Relaxed point defects in ScMg3 (P4/nmm)

Each is one defect in a periodic cell, named by the atoms that it adds and removes. Nearby atoms may have rearranged, and its site needn't be the most stable one. Unless it was free, the lattice is the bulk crystal's, which may come from another functional.

One interstitial H atom (HMg24Sc8, net moment 2.1 μB), relaxed in r2SCAN with the lattice free:
33
Lattice="6.8687 0 0 6.8687 6.8687 0 -17.1717 -17.1716 15.5995" pbc="T T T"
H 6.039 0.88 -0.001
Sc 0.883 0.881 1.047
Sc 4.326 0.881 1.047
Sc 4.315 4.315 1.025
Sc 7.762 4.315 1.025
Mg -0.83 -0.849 3.085
Mg 2.604 -0.848 3.091
Mg 6.039 2.61 3.085
Mg 9.473 2.609 3.091
Mg -2.546 -2.554 4.942
Mg 0.885 -2.554 4.942
Mg 0.887 0.881 4.928
Mg 4.322 0.881 4.928
Mg -4.264 -4.275 6.838
Mg -0.83 -4.274 6.84
Mg -0.83 -0.833 6.84
Mg 2.604 -0.832 6.838
Mg -9.419 -9.422 8.757
Mg -5.978 -9.422 8.757
Mg -5.977 -5.988 8.759
Mg -2.552 -5.988 8.759
Mg -11.133 -11.139 10.67
Mg -7.699 -11.138 10.655
Mg -7.699 -7.707 10.655
Mg -4.264 -7.706 10.67
Mg -9.405 -12.857 12.507
Mg -5.993 -12.857 12.507
Mg -9.403 -9.422 12.513
Mg -5.994 -9.422 12.513
Sc -14.567 -14.568 14.573
Sc -11.133 -14.578 14.55
Sc -11.133 -11.135 14.55
Sc -7.699 -11.146 14.573
